Relaxed point defects in Mn3Fe13 (Amm2)

Each is one defect in a periodic cell, named by the atoms that it adds and removes. Nearby atoms may have rearranged, and its site needn't be the most stable one. Unless it was free, the lattice is the bulk crystal's, which may come from another functional.

One Fe vacancy (Fe51Mn12, net moment 146.6 μB), relaxed in r2SCAN:
63
Lattice="-8.0847 0 5.7848 8.0847 0 5.7848 0 8.2637 -5.7848" pbc="T T T"
Fe -0.014 6.209 -4.249
Mn 0 4.132 -2.82
Fe 1.953 6.139 -2.826
Fe -2.013 6.197 -2.841
Fe 4.042 6.235 -1.47
Mn 2.016 4.101 -1.351
Mn -2.016 4.163 -1.351
Fe 0.017 2.078 -1.329
Fe -0.017 6.186 -1.329
Fe -2.027 2.053 0.035
Fe 2.027 6.211 0.035
Fe 6.058 6.211 0.035
Mn 0.056 0 0.102
Fe 2.038 2.025 0.101
Fe -4.042 4.121 0.097
Fe 0 4.132 0.139
Fe 4.042 4.142 0.097
Fe -6.047 6.239 0.101
Fe -2.038 6.239 0.101
Mn -1.985 0 1.526
Fe -4.042 2.026 1.494
Fe -0.014 2.055 1.536
Fe -6.035 4.122 1.454
Fe -2.05 4.122 1.454
Fe 2.05 4.142 1.454
Fe 6.035 4.142 1.454
Fe 0.014 6.209 1.536
Fe 4.042 6.238 1.494
Fe 4.042 2.003 1.561
Fe -4.042 6.26 1.561
Mn 2.312 0 1.698
Fe -6.072 2.067 2.944
Fe -2.013 2.067 2.944
Fe -4.042 4.132 2.885
Fe 4.042 4.132 2.885
Fe 2.013 6.197 2.944
Fe -4.042 0 2.968
Fe 0.072 0 3.022
Fe 1.953 2.124 2.959
Fe 6.132 2.124 2.959
Mn 0 4.132 2.964
Fe -1.953 6.139 2.959
Fe -2.032 0 4.326
Fe 2.147 0 4.325
Fe 5.938 0 4.325
Fe 4.042 2.029 4.315
Fe -4.042 2.13 4.382
Mn -2.016 4.101 4.434
Mn 2.016 4.163 4.434
Fe 4.042 6.134 4.382
Fe -0.017 2.078 4.456
Fe 0.017 6.186 4.456
Fe -4.042 0 5.659
Fe 4.042 0 5.841
Fe 2.027 2.053 5.82
Mn -0.056 0 5.887
Fe -2.038 2.025 5.886
Fe 0 4.132 5.924
Mn 1.985 0 7.31
Fe 0.014 2.055 7.321
Mn -2.312 0 7.483
Fe -0.072 0 8.806
Fe 2.032 0 10.111

One Mn vacancy (Fe52Mn11, net moment 154.7 μB), relaxed in r2SCAN:
63
Lattice="-8.0847 0 5.7848 8.0847 0 5.7848 0 8.2637 -5.7848" pbc="T T T"
Fe 0 6.289 -4.304
Fe -2.013 6.23 -2.852
Fe 2.013 6.23 -2.852
Mn 0 4.111 -2.797
Mn -2.017 4.157 -1.371
Mn 2.017 4.157 -1.371
Fe -4.022 6.159 -1.399
Fe 4.022 6.159 -1.399
Fe 0 6.16 -1.324
Fe 0 1.915 -1.198
Fe -2.095 2.128 0.09
Fe 2.095 2.128 0.09
Fe -4.042 4.132 0.114
Fe 0 4.118 0.149
Fe 4.042 4.132 0.114
Fe -5.99 6.136 0.09
Fe 5.99 6.136 0.09
Fe -2.009 6.207 0.073
Fe 2.009 6.207 0.073
Mn -1.764 0 1.356
Mn 1.764 0 1.356
Fe -4.07 2.024 1.52
Fe 0 1.975 1.481
Fe 4.07 2.024 1.52
Fe -6.041 4.11 1.496
Fe 6.041 4.11 1.496
Fe -2.044 4.154 1.496
Fe 2.044 4.154 1.496
Fe -4.014 6.239 1.52
Fe 4.014 6.239 1.52
Fe 0 6.202 1.55
Fe -2.013 2.033 2.933
Fe 2.013 2.033 2.933
Fe -4.042 4.132 2.895
Fe 4.042 4.132 2.895
Fe -3.983 0 2.98
Fe 3.983 0 2.98
Fe -6.084 2.057 2.985
Fe 6.084 2.057 2.985
Mn 0 4.152 2.987
Fe -2.001 6.206 2.985
Fe 2.001 6.206 2.985
Fe 0 0 3.123
Fe -6.141 0 4.428
Fe -2.056 0 4.395
Fe 2.056 0 4.395
Fe 6.141 0 4.428
Fe -4.022 2.105 4.385
Fe 4.022 2.105 4.385
Mn -2.017 4.107 4.414
Mn 2.017 4.107 4.414
Fe 0 2.104 4.461
Fe 0 6.349 4.587
Fe -4.09 0 5.79
Fe 4.09 0 5.79
Mn 0 0 5.888
Fe -2.009 2.057 5.858
Fe 2.009 2.057 5.858
Fe 0 4.145 5.934
Mn -2.063 0 7.323
Mn 2.063 0 7.323
Fe 0 2.062 7.335
Fe 0 0 8.764
